Relaxed structures from a DFT study of a vacancy of As next to interstitial H in GaAs (F-43m)

They can include metastable forms, forms that only their symmetry keeps from distorting, and reference structures, such as a clean host or a free molecule. Many lattices were held, and may come from another functional. Learned potentials proposed many of the starting structures, and made any amorphous part.

A supercell with the defect (107 As, 108 Ga and 1 H atoms), relaxed in r2SCAN:
216
Lattice="0 0 -17.0037 17.0042 0 0 0 -17.0043 0" pbc="T T T"
Ga 0.047 -16.938 -16.989
Ga 8.469 -14.175 -17
Ga 5.708 -11.29 -16.965
Ga 11.328 -11.344 -17.001
Ga 8.522 -8.487 -16.997
Ga 0.001 -5.673 -17
Ga 5.684 -5.683 -16.988
Ga 11.363 -5.669 -16.998
Ga 2.879 -2.87 -16.971
Ga 8.541 -2.877 -16.982
As 1.646 -15.507 -15.81
As 7.055 -15.626 -15.617
As 12.754 -15.585 -15.589
As 4.276 -12.757 -15.641
As 9.906 -12.759 -15.589
As 15.611 -12.761 -15.601
As 1.422 -9.916 -15.592
As 7.111 -9.875 -15.561
As 12.758 -9.932 -15.588
As 4.252 -7.087 -15.581
As 9.942 -7.08 -15.579
As 15.586 -7.089 -15.587
As 1.414 -4.256 -15.582
As 7.103 -4.272 -15.569
As 12.77 -4.237 -15.586
As 9.928 -1.421 -15.58
As 15.62 -1.385 -15.599
As 4.282 -1.477 -15.542
Ga 0.128 -14.187 -14.294
Ga 2.849 -16.978 -14.239
Ga 14.189 -16.991 -14.176
Ga 5.672 -14.176 -14.203
Ga 11.329 -14.173 -14.174
Ga 2.846 -11.356 -14.206
Ga 14.184 -11.352 -14.175
Ga 8.507 -11.333 -14.165
Ga 0.004 -8.505 -14.172
Ga 11.349 -8.511 -14.165
Ga 2.837 -5.672 -14.163
Ga 8.52 -5.679 -14.152
Ga 14.178 -5.664 -14.169
Ga 0.009 -2.818 -14.172
Ga 11.35 -2.827 -14.161
Ga 8.489 -0.004 -14.182
Ga 5.675 -8.487 -14.15
Ga 5.688 -2.875 -14.133
As 4.256 -15.588 -12.772
As 9.912 -15.592 -12.76
As 15.652 -15.565 -12.818
As 1.436 -12.762 -12.779
As 7.083 -12.759 -12.765
As 12.755 -12.758 -12.758
As 4.255 -9.93 -12.766
As 15.589 -9.923 -12.758
As 1.417 -7.088 -12.752
As 12.758 -7.083 -12.753
As 15.593 -4.242 -12.757
As 1.433 -1.385 -12.786
As 12.766 -1.404 -12.752
As 9.925 -9.922 -12.746
As 7.093 -7.08 -12.73
As 4.254 -4.269 -12.731
As 9.928 -4.244 -12.744
As 7.091 -1.421 -12.745
Ga 0.008 -16.994 -11.359
Ga 2.847 -14.175 -11.351
Ga 14.196 -14.175 -11.368
Ga 0.006 -11.35 -11.356
Ga 2.839 -2.812 -11.354
Ga 5.669 -16.997 -11.344
Ga 11.336 -16.998 -11.336
Ga 8.498 -14.173 -11.342
Ga 5.67 -11.344 -11.343
Ga 11.34 -11.343 -11.332
Ga 2.837 -8.513 -11.344
Ga 8.506 -8.511 -11.323
Ga 14.173 -8.504 -11.339
Ga 0.002 -5.662 -11.34
Ga 5.674 -5.668 -11.309
Ga 11.341 -5.668 -11.332
Ga 8.51 -2.827 -11.322
Ga 14.175 -2.828 -11.336
As 1.42 -15.583 -9.927
As 7.083 -15.585 -9.918
As 12.751 -15.576 -9.921
As 4.25 -12.755 -9.922
As 9.914 -12.758 -9.917
As 15.587 -12.755 -9.929
As 1.415 -9.926 -9.929
As 7.084 -9.932 -9.914
As 12.752 -9.918 -9.92
As 4.251 -7.094 -9.916
As 9.919 -7.083 -9.914
As 15.587 -7.08 -9.924
As 1.418 -4.233 -9.932
As 7.086 -4.237 -9.902
As 12.754 -4.245 -9.918
As 4.252 -1.407 -9.921
As 9.92 -1.404 -9.906
As 15.591 -1.403 -9.928
Ga 2.836 -16.994 -8.507
Ga 8.496 -16.991 -8.483
Ga 14.163 -17 -8.509
Ga 0.002 -14.168 -8.512
Ga 5.666 -14.167 -8.5
Ga 11.304 -14.175 -8.476
Ga 8.496 -11.352 -8.488
Ga 2.834 -11.336 -8.507
Ga 14.163 -11.341 -8.509
Ga 5.666 -8.512 -8.499
Ga 11.333 -8.504 -8.499
Ga 17.001 -8.504 -8.515
Ga 2.83 -5.658 -8.52
Ga 8.503 -5.664 -8.495
Ga 14.168 -5.666 -8.505
Ga 5.669 -2.807 -8.487
Ga 11.337 -2.828 -8.498
Ga 17.001 -2.826 -8.51
As 4.248 -15.583 -7.081
As 15.581 -15.579 -7.091
As 7.07 -12.762 -7.06
As 12.743 -12.755 -7.085
As 1.408 -12.747 -7.09
As 4.245 -9.92 -7.083
As 9.914 -9.923 -7.083
As 15.577 -9.916 -7.095
As 1.41 -7.071 -7.105
As 7.085 -7.09 -7.086
As 12.748 -7.081 -7.086
As 4.257 -4.253 -7.09
As 9.916 -4.242 -7.08
As 15.582 -4.24 -7.09
As 1.42 -1.412 -7.086
As 7.073 -1.386 -7.052
As 12.745 -1.403 -7.081
As 9.853 -15.565 -7.021
Ga 11.314 -16.994 -5.661
Ga 14.16 -14.168 -5.666
Ga 2.857 -14.132 -5.68
Ga 5.661 -11.333 -5.656
Ga 11.315 -11.35 -5.662
Ga 16.995 -11.322 -5.677
Ga 2.83 -8.479 -5.691
Ga 8.499 -8.506 -5.663
Ga 14.157 -8.504 -5.671
Ga 5.672 -5.673 -5.668
Ga 11.332 -5.662 -5.666
Ga 16.991 -5.667 -5.681
Ga 2.823 -2.855 -5.681
Ga 8.501 -2.819 -5.66
Ga 14.162 -2.826 -5.671
Ga 16.988 -0.004 -5.684
Ga 5.684 -16.938 -5.62
Ga 8.378 -14.188 -5.539
As 1.405 -15.542 -4.263
As 15.582 -12.746 -4.261
As 1.384 -9.862 -4.284
As 12.742 -9.926 -4.253
As 4.251 -7.085 -4.255
As 9.92 -7.088 -4.251
As 15.567 -7.071 -4.258
As 1.415 -4.261 -4.254
As 7.091 -4.258 -4.255
As 4.298 -1.451 -4.255
As 12.744 -15.583 -4.249
As 9.892 -12.763 -4.231
As 4.221 -12.718 -4.235
As 7.079 -9.917 -4.245
As 12.74 -4.234 -4.25
As 9.888 -1.386 -4.237
As 15.586 -1.412 -4.248
As 6.86 -15.507 -4.02
Ga 2.608 -0.241 -3.06
Ga 2.785 -11.274 -2.884
Ga 8.435 -16.979 -2.822
Ga 14.165 -16.994 -2.832
Ga 11.32 -14.175 -2.821
Ga 16.99 -14.132 -2.812
Ga 8.464 -11.358 -2.821
Ga 14.164 -11.336 -2.834
Ga 5.662 -8.503 -2.826
Ga 11.327 -8.514 -2.831
Ga 16.982 -8.479 -2.839
Ga 2.833 -5.681 -2.835
Ga 8.509 -5.672 -2.831
Ga 14.152 -5.658 -2.839
Ga 5.702 -2.872 -2.79
Ga 16.991 -2.855 -2.846
Ga 11.318 -2.813 -2.829
Ga 5.198 -14.121 -2.43
As 9.899 -15.588 -1.412
As 15.591 -15.583 -1.42
As 7.027 -12.761 -1.393
As 12.75 -12.755 -1.417
As 1.429 -12.713 -1.449
As 4.249 -9.922 -1.419
As 9.905 -9.931 -1.413
As 15.588 -9.919 -1.424
As 1.413 -7.085 -1.417
As 7.091 -7.087 -1.416
As 12.755 -7.094 -1.417
As 4.258 -4.28 -1.411
As 9.942 -4.27 -1.414
As 15.582 -4.253 -1.412
As 1.413 -1.451 -1.37
As 7.138 -1.483 -1.389
As 12.751 -1.407 -1.416
H 4.703 -16.387 -1.001
Ga 3.224 -14.111 -0.458
Ga 11.328 -16.997 0.001
Ga 14.172 -14.167 -0.002
Ga 0.01 -11.33 -0.007
Ga 2.843 -8.503 -0.006
Ga 14.172 -8.512 -0.002
Ga 14.185 -2.807 0.001
Ga 5.672 -0.119 -0.005
